Relaxed point defects in NaGe2N3 (Cmc21)

Each is one defect in a periodic cell, named by the atoms that it adds and removes. Nearby atoms may have rearranged, and its site needn't be the most stable one. Unless it was free, the lattice is the bulk crystal's, which may come from another functional.

One N vacancy (Ge24N35Na12, charge +1), relaxed in r2SCAN:
71
Lattice="-9.8721 0 0 -4.936 8.6672 0 0 0 -10.2488" pbc="T T T"
N -2.701 2.15 -8.45
N -7.164 2.144 -8.45
N -11.938 5.041 -8.433
N -7.794 5.046 -8.436
N -12.817 7.901 -8.435
N -6.939 7.903 -8.442
N -4.936 4.254 -8.156
N -9.875 7.317 -8.102
Na -4.938 0.984 -7.933
Na -9.87 3.886 -7.931
Na -4.948 6.601 -7.909
Ge -8.338 0.885 -7.688
Ge -1.541 0.881 -7.689
Ge -6.617 3.791 -7.695
Ge -3.252 3.793 -7.695
Ge -11.531 6.717 -7.699
Ge -8.218 6.717 -7.7
N -7.891 0.792 -5.875
N -1.985 0.793 -5.875
N -6.971 3.675 -5.867
N -2.903 3.676 -5.868
N -11.901 6.568 -5.871
N -7.848 6.57 -5.872
N -4.937 1.382 -5.589
N -9.872 4.255 -5.586
N -4.937 7.133 -5.567
Na -4.927 4.822 -5.284
Na -9.87 7.745 -5.309
Na -9.87 1.982 -5.157
Ge -6.591 1.981 -5.163
Ge -3.284 1.982 -5.162
Ge -11.519 4.876 -5.151
Ge -8.226 4.876 -5.151
Ge -6.581 7.748 -5.152
Ge -13.166 7.747 -5.15
N -6.97 2.104 -3.33
N -2.904 2.105 -3.327
N -11.896 5.001 -3.318
N -7.848 5.002 -3.318
N -12.784 7.886 -3.321
N -6.964 7.888 -3.324
N -4.938 4.395 -2.952
N -9.874 7.312 -2.961
N -9.873 1.542 -2.884
Na -4.945 0.961 -2.689
Na -9.879 3.865 -2.69
Na -4.945 6.706 -2.746
Ge -8.209 0.901 -2.59
Ge -1.665 0.902 -2.59
Ge -6.6 3.794 -2.592
Ge -3.274 3.794 -2.593
Ge -11.528 6.691 -2.59
Ge -8.219 6.692 -2.592
N -7.821 0.758 -0.758
N -2.046 0.762 -0.756
N -6.998 3.652 -0.765
N -2.873 3.653 -0.765
N -11.901 6.548 -0.754
N -7.842 6.549 -0.758
Na -9.861 1.936 -0.361
N -4.936 7.137 -0.405
N -4.934 1.383 -0.264
N -9.87 4.226 -0.295
Na -4.929 4.8 -0.223
Na -9.863 7.731 -0.195
Ge -6.621 1.985 -0.007
Ge -3.248 1.986 -0.003
Ge -11.534 4.873 -0.008
Ge -8.206 4.874 -0.01
Ge -13.152 7.742 -0.031
Ge -6.593 7.744 -0.034

One interstitial Ge atom (Ge25N36Na12, charge +1, atomic moments summing to 0.6 μB), loosely relaxed in r2SCAN:
73
Lattice="-9.8721 0 0 -4.936 8.6672 0 0 0 -10.2488" pbc="T T T"
Ge -6.63 2.007 -10.196
Ge -8.206 4.981 -10.203
Ge -13.186 7.755 -10.237
Ge -6.561 7.828 -10.242
Ge -10.037 1.599 -9.794
N -2.822 2.12 -8.461
N -7.028 2.121 -8.374
N -11.901 4.997 -8.426
N -7.876 4.994 -8.37
N -12.788 7.894 -8.402
N -6.979 7.871 -8.395
N -4.954 4.358 -8.093
N -9.881 7.314 -8.076
Na -4.946 0.968 -7.886
Na -4.951 6.682 -7.875
N -9.872 1.479 -7.841
Na -9.892 3.847 -7.776
Ge -3.284 3.792 -7.708
Ge -11.528 6.691 -7.701
Ge -8.243 6.688 -7.661
Ge -1.739 0.846 -7.606
Ge -8.15 0.867 -7.585
Ge -6.612 3.797 -7.648
N -2.914 3.66 -5.885
N -11.926 6.566 -5.88
N -7.834 0.764 -5.777
N -2.091 0.758 -5.808
N -7 3.663 -5.819
N -7.866 6.547 -5.835
N -4.964 1.395 -5.521
N -9.908 4.262 -5.455
N -4.958 7.152 -5.542
Na -9.897 1.926 -5.311
Na -4.942 4.838 -5.289
Na -9.888 7.747 -5.28
Ge -11.581 4.892 -5.159
Ge -6.6 1.991 -5.066
Ge -3.318 1.999 -5.116
Ge -8.24 4.872 -5.099
Ge -13.179 7.724 -5.117
Ge -6.613 7.729 -5.105
N -2.9 2.146 -3.311
N -7.884 4.967 -3.252
N -12.019 5.057 -3.34
N -12.793 7.844 -3.288
N -6.981 7.86 -3.295
N -7.001 2.095 -3.231
Na -10.073 3.969 -3.053
N -9.899 1.492 -2.979
N -4.958 4.395 -2.954
N -9.88 7.291 -2.949
Na -4.915 0.935 -2.666
Na -4.964 6.696 -2.711
Ge -8.246 0.819 -2.595
Ge -1.701 0.893 -2.596
Ge -3.3 3.812 -2.563
Ge -6.589 3.807 -2.536
Ge -11.525 6.677 -2.542
Ge -8.23 6.679 -2.522
Na -9.014 2.906 -1.446
N -2.33 0.676 -0.867
N -7.943 0.826 -0.683
N -7.012 3.688 -0.691
N -2.898 3.677 -0.738
N -11.954 6.595 -0.727
N -7.749 6.582 -0.722
N -9.871 4.69 -0.601
N -4.944 7.109 -0.384
N -5.001 1.382 -0.322
Na -4.955 4.821 -0.168
Na -9.834 7.696 -0.192
Ge -3.328 1.994 -0.026
Ge -11.543 4.914 -0.011

Ge in place of one Na atom (Ge25N36Na11, charge +1), loosely relaxed in r2SCAN:
72
Lattice="-9.8721 0 0 -4.936 8.6672 0 0 0 -10.2488" pbc="T T T"
N -6.98 2.111 -8.447
N -2.895 2.112 -8.447
N -11.906 4.999 -8.434
N -7.841 4.997 -8.433
N -12.769 7.89 -8.444
N -6.978 7.892 -8.447
N -9.873 1.501 -8.086
N -4.938 4.402 -8.075
N -9.871 7.29 -8.085
Na -4.946 0.939 -7.894
Na -9.883 3.823 -7.867
Na -4.947 6.718 -7.891
Ge -8.211 0.9 -7.717
Ge -1.664 0.903 -7.719
Ge -6.595 3.793 -7.714
Ge -3.28 3.794 -7.715
Ge -11.526 6.685 -7.715
Ge -8.216 6.683 -7.715
N -7.809 0.762 -5.873
N -2.067 0.765 -5.877
N -6.993 3.649 -5.883
N -2.88 3.655 -5.885
N -11.891 6.547 -5.875
N -7.834 6.539 -5.879
N -4.935 1.37 -5.54
N -4.931 7.166 -5.542
N -9.874 4.207 -5.427
Na -4.93 4.843 -5.345
Na -9.857 7.733 -5.325
Ge -9.864 1.995 -5.227
Ge -6.572 1.988 -5.144
Ge -3.299 1.991 -5.143
Ge -11.557 4.873 -5.123
Ge -8.186 4.871 -5.123
Ge -13.142 7.738 -5.14
Ge -6.592 7.74 -5.141
N -6.988 2.13 -3.326
N -2.887 2.13 -3.323
N -11.921 5.013 -3.302
N -7.822 5.013 -3.302
N -12.77 7.892 -3.312
N -6.971 7.892 -3.315
N -9.871 1.507 -3.087
N -4.937 4.391 -2.998
N -9.871 7.293 -2.979
Na -4.946 0.942 -2.759
Na -4.94 6.701 -2.753
Na -9.878 3.868 -2.708
Ge -8.193 0.907 -2.594
Ge -1.679 0.908 -2.596
Ge -6.585 3.806 -2.574
Ge -3.287 3.807 -2.574
Ge -11.522 6.693 -2.573
Ge -8.219 6.693 -2.573
N -7.859 0.791 -0.764
N -2.009 0.792 -0.764
N -6.971 3.67 -0.749
N -2.9 3.672 -0.75
N -11.905 6.561 -0.747
N -7.835 6.56 -0.748
N -4.934 1.375 -0.419
N -9.871 4.265 -0.398
N -4.934 7.154 -0.417
Na -4.928 4.845 -0.171
Na -9.862 7.73 -0.181
Na -9.862 1.966 -0.148
Ge -6.59 1.985 -0.029
Ge -3.279 1.985 -0.03
Ge -11.526 4.874 -0.016
Ge -8.216 4.873 -0.017
Ge -13.155 7.76 -0.028
Ge -6.585 7.762 -0.029

Ge in place of one Na atom (Ge25N36Na11, charge +2, atomic moments summing to 0.8 μB), loosely relaxed in r2SCAN:
72
Lattice="-9.8721 0 0 -4.936 8.6672 0 0 0 -10.2488" pbc="T T T"
N -6.98 2.11 -8.451
N -2.893 2.112 -8.451
N -11.907 5.005 -8.436
N -7.835 5.006 -8.436
N -12.77 7.907 -8.435
N -6.974 7.909 -8.438
N -4.936 4.404 -8.083
N -9.872 7.294 -8.079
N -9.871 1.564 -7.973
Na -4.943 0.941 -7.927
Na -9.876 3.869 -7.877
Na -4.945 6.712 -7.906
Ge -8.208 0.914 -7.716
Ge -1.663 0.917 -7.719
Ge -6.589 3.798 -7.727
Ge -3.282 3.798 -7.728
Ge -11.526 6.686 -7.721
Ge -8.217 6.687 -7.72
N -6.974 3.648 -5.893
N -2.895 3.65 -5.894
N -11.879 6.536 -5.873
N -7.862 6.537 -5.872
N -7.936 0.832 -5.814
N -1.932 0.835 -5.816
N -4.933 1.343 -5.563
N -4.931 7.145 -5.557
N -9.873 4.079 -5.4
Na -4.926 4.838 -5.354
Na -9.863 7.719 -5.316
Ge -9.869 1.945 -5.235
Ge -6.558 1.998 -5.138
Ge -3.309 2 -5.137
Ge -11.569 4.842 -5.12
Ge -8.173 4.84 -5.12
Ge -13.153 7.711 -5.129
Ge -6.583 7.713 -5.13
N -6.975 2.133 -3.326
N -2.898 2.134 -3.323
N -11.915 5.008 -3.304
N -7.83 5.007 -3.303
N -12.772 7.885 -3.312
N -6.971 7.884 -3.316
N -9.871 1.477 -3.234
N -4.937 4.39 -3.016
N -9.872 7.287 -2.988
Na -4.944 0.931 -2.748
Na -9.883 3.848 -2.699
Na -4.94 6.692 -2.729
Ge -8.183 0.907 -2.621
Ge -1.689 0.908 -2.623
Ge -6.58 3.812 -2.571
Ge -3.292 3.812 -2.57
Ge -11.518 6.689 -2.571
Ge -8.225 6.689 -2.572
N -7.893 0.811 -0.78
N -1.978 0.811 -0.781
N -6.968 3.676 -0.75
N -2.904 3.679 -0.749
N -11.905 6.569 -0.745
N -7.835 6.569 -0.748
N -4.935 1.368 -0.417
N -9.87 4.266 -0.399
N -4.934 7.157 -0.399
Na -4.93 4.847 -0.166
Na -9.862 7.725 -0.176
Na -9.867 1.983 -0.077
Ge -6.592 1.988 -0.041
Ge -3.279 1.988 -0.042
Ge -11.526 4.879 -0.02
Ge -8.215 4.879 -0.021
Ge -13.156 7.769 -0.032
Ge -6.585 7.77 -0.034
